Relaxed structures: Ru(0001) on TiC(001) (rock salt structure)

The metal film is strained to fit the substrate, and the learned potential PET-MAD placed it. DFT then relaxed the substrate's upper half and the film's two nearest planes, with the rest of the film rigid.

The substrate's slab alone (40 C and 40 Ti atoms), relaxed in r2SCAN+rVV10:
80
Lattice="3.0553 9.1659 0 -9.1659 3.0553 0 0 0 26.0908" pbc="T T F"
C -4.583 1.527 5.5
C -1.527 1.527 5.5
C -7.638 4.582 5.5
C -4.583 4.582 5.5
C -1.527 4.582 5.5
C 1.528 4.582 5.5
C -4.583 7.637 5.5
C -1.527 7.637 5.5
C 1.528 7.637 5.5
C -4.583 10.693 5.5
Ti 0 0 5.599
Ti -6.11 3.055 5.599
Ti -3.055 3.055 5.599
Ti 0 3.055 5.599
Ti -6.11 6.11 5.599
Ti -3.055 6.11 5.599
Ti 0 6.11 5.599
Ti -6.11 9.166 5.599
Ti -3.055 9.166 5.599
Ti 0 9.166 5.599
C 0 0 7.687
Ti -4.583 1.528 7.687
Ti -1.528 1.528 7.687
C -6.111 3.055 7.687
C -3.055 3.055 7.687
C 0 3.055 7.687
Ti -7.638 4.583 7.687
Ti -4.583 4.583 7.687
Ti -1.528 4.583 7.687
Ti 1.528 4.583 7.687
C -6.111 6.111 7.687
C -3.055 6.111 7.687
C 0 6.111 7.687
Ti -4.583 7.638 7.687
Ti -1.528 7.638 7.687
Ti 1.528 7.638 7.687
C -6.111 9.166 7.687
C -3.055 9.166 7.687
C 0 9.166 7.687
Ti -4.583 10.694 7.687
Ti 0 0 9.823
C -4.583 1.528 9.841
C -1.528 1.528 9.841
Ti -6.111 3.055 9.823
Ti -3.055 3.055 9.823
Ti 0 3.055 9.823
C -7.638 4.583 9.841
C -4.583 4.583 9.841
C -1.528 4.583 9.841
C 1.528 4.583 9.841
Ti -6.111 6.111 9.823
Ti -3.055 6.111 9.823
Ti 0 6.111 9.823
C -4.583 7.638 9.841
C -1.528 7.638 9.841
C 1.528 7.638 9.841
Ti -6.111 9.166 9.823
Ti -3.055 9.166 9.823
Ti 0 9.166 9.823
C -4.583 10.694 9.841
Ti -4.583 1.528 11.922
Ti -1.528 1.528 11.922
Ti -7.638 4.583 11.922
Ti -4.583 4.583 11.922
Ti -1.528 4.583 11.922
Ti 1.528 4.583 11.922
Ti -4.583 7.638 11.922
Ti -1.528 7.638 11.922
Ti 1.528 7.638 11.922
Ti -4.583 10.694 11.922
C 0 0.001 12.025
C -6.111 3.056 12.025
C -3.056 3.056 12.025
C 0 3.056 12.025
C -6.111 6.112 12.025
C -3.056 6.112 12.025
C 0 6.112 12.025
C -6.111 9.167 12.025
C -3.056 9.167 12.025
C 0 9.167 12.025

The strained film alone (60 Ru atoms), relaxed in r2SCAN+rVV10:
60
Lattice="3.0553 9.1659 0 -9.1659 3.0553 0 0 0 26.0908" pbc="T T F"
Ru -3.605 1.58 14.382
Ru -1.16 2.803 14.382
Ru -5.845 3.006 14.382
Ru 1.284 4.025 14.382
Ru -3.401 4.228 14.382
Ru -8.086 4.432 14.382
Ru -0.957 5.45 14.382
Ru -5.641 5.654 14.383
Ru 1.488 6.673 14.383
Ru -3.197 6.876 14.382
Ru -0.753 8.098 14.382
Ru -5.438 8.302 14.383
Ru 1.691 9.321 14.382
Ru -2.993 9.524 14.382
Ru -5.234 10.95 14.382
Ru -0.474 1.429 16.443
Ru -2.714 2.855 16.443
Ru -7.399 3.059 16.443
Ru -0.27 4.077 16.443
Ru -4.955 4.281 16.443
Ru -2.511 5.503 16.443
Ru -7.195 5.706 16.443
Ru -0.066 6.725 16.443
Ru -4.751 6.929 16.443
Ru 2.378 7.947 16.443
Ru -2.307 8.151 16.443
Ru -6.992 8.354 16.443
Ru 0.137 9.373 16.443
Ru -4.547 9.577 16.443
Ru -2.103 10.799 16.443
Ru -3.606 1.585 18.577
Ru -1.161 2.807 18.577
Ru -5.846 3.011 18.577
Ru 1.283 4.029 18.577
Ru -3.402 4.233 18.577
Ru -8.087 4.436 18.577
Ru -0.958 5.455 18.577
Ru -5.642 5.659 18.577
Ru 1.487 6.677 18.577
Ru -3.198 6.881 18.577
Ru -0.754 8.103 18.577
Ru -5.439 8.306 18.577
Ru 1.69 9.325 18.577
Ru -2.994 9.529 18.577
Ru -5.235 10.955 18.577
Ru -0.482 1.449 20.705
Ru -2.723 2.875 20.705
Ru -7.408 3.079 20.705
Ru -0.279 4.097 20.705
Ru -4.964 4.301 20.705
Ru -2.519 5.523 20.705
Ru -7.204 5.726 20.705
Ru -0.075 6.745 20.705
Ru -4.76 6.949 20.705
Ru 2.369 7.967 20.705
Ru -2.316 8.171 20.705
Ru -7 8.374 20.705
Ru 0.129 9.393 20.705
Ru -4.556 9.597 20.705
Ru -2.112 10.819 20.705
